Relaxed surfaces of HgHfO3 (R-3c)

Miller indices refer to the conventional cell with roughly a = 5.6 Å, c = 14.5 Å. A slab's termination, or an adsorbate's site, needn't be the most stable one. Unless it was free, the lattice is the bulk crystal's, which may come from another functional.

A (11-20) slab with OH added as an adsorbate (1 H, 6 Hf, 6 Hg and 19 O atoms, net moment 1 μB), relaxed in r2SCAN with the first 17 atoms held:
32
Lattice="5.7951 0 0 0.394 8.0454 0 0 0 22.8185" pbc="T T F"
O 1.117 0.3 6.374
O 4.875 3.723 6.374
Hg 0.098 2.011 6.472
O 3.193 6.034 6.867
Hf 3.272 4.119 7.476
Hf 3.114 7.949 7.476
Hg 0.295 6.034 7.569
O 2.996 2.011 7.679
O 1.308 4.318 8.323
O 5.078 7.751 8.323
O 4.174 4.42 9.194
O 2.213 7.648 9.194
O 0.098 2.011 9.788
Hg 2.996 2.011 9.884
Hf 0 0 10.159
Hf 0.197 4.023 10.159
Hg 3.193 6.034 10.434
O 6.079 6.057 10.575
O 2.032 3.68 11.128
O 3.996 0.435 11.166
O 4.812 3.682 11.86
O 1.088 0.029 11.969
O 3.291 6.046 12.64
Hf 3.07 0.044 12.831
Hf 3.03 3.976 12.881
O 2.308 1.89 13.328
Hg 0.235 2.437 13.475
O 1.418 4.575 13.971
Hg 6.096 6.224 13.971
O 4.971 7.893 14.098
O 4.3 3.361 14.499
H 3.913 2.81 15.186

A (11-20) slab with OH added as an adsorbate (1 H, 6 Hf, 6 Hg and 19 O atoms, net moment 1 μB), relaxed in r2SCAN with the first 17 atoms held:
32
Lattice="5.7951 0 0 0.394 8.0454 0 0 0 22.8185" pbc="T T F"
O 1.117 0.3 6.374
O 4.875 3.723 6.374
Hg 0.098 2.011 6.472
O 3.193 6.034 6.867
Hf 3.272 4.119 7.476
Hf 3.114 7.949 7.476
Hg 0.295 6.034 7.569
O 2.996 2.011 7.679
O 1.308 4.318 8.323
O 5.078 7.751 8.323
O 4.174 4.42 9.194
O 2.213 7.648 9.194
O 0.098 2.011 9.788
Hg 2.996 2.011 9.884
Hf 0 0 10.159
Hf 0.197 4.023 10.159
Hg 3.193 6.034 10.434
O 6.012 6.039 10.546
O 3.946 0.432 11.146
O 1.956 3.682 11.213
O 4.599 3.59 11.732
O 0.982 0.256 12.004
O 3.219 6.065 12.658
Hf 2.96 0.092 12.799
Hf 2.886 3.908 13.009
Hg 5.809 1.846 13.102
O 2.509 1.969 13.451
Hg 6.104 6.35 13.887
O 1.293 4.621 14.025
O 4.96 7.988 14.014
O 4.75 3.417 14.14
H 5.583 3.962 14.239

A (11-20) slab with OH added as an adsorbate (1 H, 6 Hf, 6 Hg and 19 O atoms, net moment 1 μB), relaxed in r2SCAN with the first 17 atoms held:
32
Lattice="5.7951 0 0 0.394 8.0454 0 0 0 22.8185" pbc="T T F"
O 1.117 0.3 6.374
O 4.875 3.723 6.374
Hg 0.098 2.011 6.472
O 3.193 6.034 6.867
Hf 3.272 4.119 7.476
Hf 3.114 7.949 7.476
Hg 0.295 6.034 7.569
O 2.996 2.011 7.679
O 1.308 4.318 8.323
O 5.078 7.751 8.323
O 4.174 4.42 9.194
O 2.213 7.648 9.194
O 0.098 2.011 9.788
Hg 2.996 2.011 9.884
Hf 0 0 10.159
Hf 0.197 4.023 10.159
Hg 3.193 6.034 10.434
O 6.02 6.036 10.586
O 3.966 0.388 11.149
O 2.028 3.65 11.154
O 4.815 3.547 11.925
O 1.028 0.325 11.997
O 3.079 6.043 12.627
Hf 3.029 0.043 12.822
Hg 0.517 2.297 12.874
Hf 3.084 4.005 13.004
O 2.614 1.948 13.484
O 1.168 4.242 13.846
Hg 5.913 5.966 13.859
O 4.923 7.697 14.021
O 4.041 4.215 14.731
H 4.047 3.825 15.603

A (11-20) slab (6 Hf, 6 Hg and 18 O atoms), relaxed in r2SCAN with the first 17 atoms held:
30
Lattice="5.7951 0 0 0.394 8.0454 0 0 0 22.8185" pbc="T T F"
O 1.117 0.3 6.374
O 4.875 3.723 6.374
Hg 0.098 2.011 6.472
O 3.193 6.034 6.867
Hf 3.272 4.119 7.476
Hf 3.114 7.949 7.476
Hg 0.295 6.034 7.569
O 2.996 2.011 7.679
O 1.308 4.318 8.323
O 5.078 7.751 8.323
O 4.174 4.42 9.194
O 2.213 7.648 9.194
O 0.098 2.011 9.788
Hg 2.996 2.011 9.884
Hf 0 0 10.159
Hf 0.197 4.023 10.159
Hg 3.193 6.034 10.434
O 0.302 6.035 10.531
O 3.976 0.391 11.125
O 2.015 3.616 11.124
O 1.11 0.305 12.004
O 4.88 3.737 11.987
O 3.175 6.027 12.638
Hf 3.076 0.092 12.845
Hg 5.891 2.02 12.754
Hf 2.919 3.921 12.839
O 3.038 2.007 13.452
Hg 6.077 5.995 13.844
O 1.302 4.281 13.937
O 5.06 7.705 13.948

A (11-20) slab (6 Hf, 6 Hg and 18 O atoms), relaxed in HSE06+D4 with the first 17 atoms held:
30
Lattice="5.7951 0 0 0.394 8.0454 0 0 0 22.8185" pbc="T T F"
O 1.117 0.3 6.374
O 4.875 3.723 6.374
Hg 0.098 2.011 6.472
O 3.193 6.034 6.867
Hf 3.272 4.119 7.476
Hf 3.114 7.949 7.476
Hg 0.295 6.034 7.569
O 2.996 2.011 7.679
O 1.308 4.318 8.323
O 5.078 7.751 8.323
O 4.174 4.42 9.194
O 2.213 7.648 9.194
O 0.098 2.011 9.788
Hg 2.996 2.011 9.884
Hf 0 0 10.159
Hf 0.197 4.023 10.159
Hg 3.193 6.034 10.434
O 0.295 6.034 10.516
O 3.976 0.412 11.117
O 2.016 3.611 11.117
O 1.096 0.296 12.009
O 4.896 3.727 12.009
O 3.193 6.034 12.59
Hg 0.098 2.011 12.683
Hf 3.073 0.093 12.832
Hf 2.919 3.929 12.832
O 2.996 2.011 13.42
Hg 0.295 6.034 13.878
O 1.36 4.368 13.953
O 5.026 7.7 13.953

A (11-20) slab with OH added as an adsorbate (1 H, 6 Hf, 6 Hg and 19 O atoms, net moment 1 μB), relaxed in HSE06+D4 with the first 17 atoms held:
32
Lattice="5.7951 0 0 0.394 8.0454 0 0 0 22.8185" pbc="T T F"
O 1.117 0.3 6.374
O 4.875 3.723 6.374
Hg 0.098 2.011 6.472
O 3.193 6.034 6.867
Hf 3.272 4.119 7.476
Hf 3.114 7.949 7.476
Hg 0.295 6.034 7.569
O 2.996 2.011 7.679
O 1.308 4.318 8.323
O 5.078 7.751 8.323
O 4.174 4.42 9.194
O 2.213 7.648 9.194
O 0.098 2.011 9.788
Hg 2.996 2.011 9.884
Hf 0 0 10.159
Hf 0.197 4.023 10.159
Hg 3.193 6.034 10.434
O 0.322 6.062 10.57
O 2.045 3.658 11.119
O 4.006 0.439 11.174
O 4.834 3.697 11.87
O 1.087 0.018 12.006
O 3.276 6.044 12.603
Hf 3.1 0.03 12.842
Hf 3.043 3.965 12.86
O 2.306 1.865 13.3
Hg 0.273 2.476 13.475
O 1.455 4.568 13.979
Hg 0.307 6.178 13.993
O 4.96 7.816 14.119
O 4.318 3.329 14.472
H 3.934 2.774 15.154

A (11-20) slab with OH added as an adsorbate (1 H, 6 Hf, 6 Hg and 19 O atoms, net moment 1 μB), relaxed in HSE06+D4 with the first 17 atoms held:
32
Lattice="5.7951 0 0 0.394 8.0454 0 0 0 22.8185" pbc="T T F"
O 1.117 0.3 6.374
O 4.875 3.723 6.374
Hg 0.098 2.011 6.472
O 3.193 6.034 6.867
Hf 3.272 4.119 7.476
Hf 3.114 7.949 7.476
Hg 0.295 6.034 7.569
O 2.996 2.011 7.679
O 1.308 4.318 8.323
O 5.078 7.751 8.323
O 4.174 4.42 9.194
O 2.213 7.648 9.194
O 0.098 2.011 9.788
Hg 2.996 2.011 9.884
Hf 0 0 10.159
Hf 0.197 4.023 10.159
Hg 3.193 6.034 10.434
O 6.036 6.036 10.577
O 3.961 0.386 11.137
O 2.038 3.634 11.137
O 4.835 3.537 11.93
O 1.028 0.351 12.006
O 3.074 6.036 12.591
Hf 3.036 0.024 12.808
Hg 0.555 2.305 12.857
Hf 3.093 3.999 12.974
O 2.618 1.938 13.472
O 1.185 4.224 13.811
Hg 5.919 5.941 13.846
O 4.913 7.655 14.005
O 4.057 4.205 14.696
H 3.943 3.972 15.612
